Relaxed crystal structures

Ta2Mn3Ru (P63/mmc), relaxed in r2SCAN:
{"group": "P6_3/mmc", "cell": {"a": 4.927, "c": 8.16}, "sites": [["Ta", "4f", "1/3", "2/3", 0.0691], ["Mn", "6h", 0.8281, 0.6562, 0.25], ["Ru", "2a", 0, 0, 0]]}

MnNiAl2 (P4/mmm), relaxed in r2SCAN:
{"group": "P4/mmm", "cell": {"a": 2.796, "c": 6.497}, "sites": [["Mn", "1a", 0, 0, 0], ["Ni", "1b", 0, 0, 0.5], ["Al", "2h", 0.5, 0.5, 0.2702]]}

MnNiAl2 (I4/mmm), relaxed in r2SCAN:
{"group": "I4/mmm", "cell": {"a": 3.976, "c": 6.448}, "sites": [["Mn", "2a", 0, 0, 0], ["Ni", "2b", 0, 0, 0.5], ["Al", "4d", 0, 0.5, 0.25]]}

Mn3SnGe2 (P6/mmm), relaxed in r2SCAN:
{"group": "P6/mmm", "cell": {"a": 5.437, "c": 4.007}, "sites": [["Mn", "3f", 0.5, 0, 0], ["Sn", "1a", 0, 0, 0], ["Ge", "2d", "1/3", "2/3", 0.5]]}

MnSn (P6/mmm), relaxed in r2SCAN:
{"group": "P6/mmm", "cell": {"a": 5.524, "c": 4.559}, "sites": [["Mn", "3f", 0.5, 0, 0], ["Sn", "1a", 0, 0, 0], ["Sn", "2d", "1/3", "2/3", 0.5]]}
